Computed properties of Sc2Cl2IBr3 (P1)

Sc2Cl2IBr3 was built from ScClI2 (C2/m; itself a constructed crystal) by replacing 75% of the I by Br in an ordered pattern.

How was it computed?
Structure relaxed by HSE06+D3 in the program VASP. Relaxed separately: r2SCAN+D3(BJ) (our DFT code).

Computing times, on virtual CPUs of a shared AMD EPYC server
Method | k-points | One run
HSE06+D3 (VASP) | 2×2×2 | not given
r2SCAN+D3(BJ) (our DFT code) | 4×4×4 | 89 s on 1 CPU
One run is the wall time to compute the 8-atom cell from scratch, at fixed geometry with those k-points, plus any analysis of its bands, orbitals and charges, which differs between methods. Semilocal runs correct the energies, forces and stresses of HSE06+D3 (VASP) for a coarse k-mesh, and a single run's time leaves them out.

Spin-orbit coupling is left out of the properties listed below, though the crystal holds I. The formation energy's elemental references include the Br2 molecule and the I2 molecule. HSE06+D3 (VASP): In tests on layered crystals, this functional mostly had a layer's own lattice within 1%, but put the layers 2 to 3% too far apart. The HSE06+D3 k-mesh is coarse, which can put its gap about 0.1 eV off.

What does the calculation predict?
Property | Method and value
Band gap (eV) | HSE06+D3 gives 3.87, r2SCAN+D3(BJ) gives 2.86
Formation energy (eV/atom) | r2SCAN+D3(BJ) gives −2.201
Volume per atom (Å³) | HSE06+D3 gives 32.61, r2SCAN+D3(BJ) gives 31.17

In HSE06+D3 the gap is direct; the valence edge is mainly I p and Br p; the conduction edge is mainly Sc d. LDA in the program GPAW disagrees on the volume per atom, giving 28.59 Å³.

What is known of its stability?
At 0 K, HSE06+D3 finds no imaginary vibration at the zone centre. Its HSE06+D3 energy of mixing from ScClI2 and ScClBr2 in the C2/m structure is +3 meV/atom.

Where are the atoms?
The crystal is triclinic (P1). Its primitive cell in POSCAR format:
Sc2Cl2IBr3
1.0
3.3537 -5.6753 0.0524
3.4759 5.7497 -0.014
-2.1272 -0.0612 6.6764
Cl Sc I Br
2 2 1 3
Direct
0.1919 0.1952 0.2155
0.8027 0.804 0.7957
0.8337 0.1619 0.0042
0.1641 0.8406 0.0041
0.0837 0.4192 0.7447
0.9251 0.5718 0.2244
0.5702 0.9351 0.2346
0.4286 0.0723 0.7767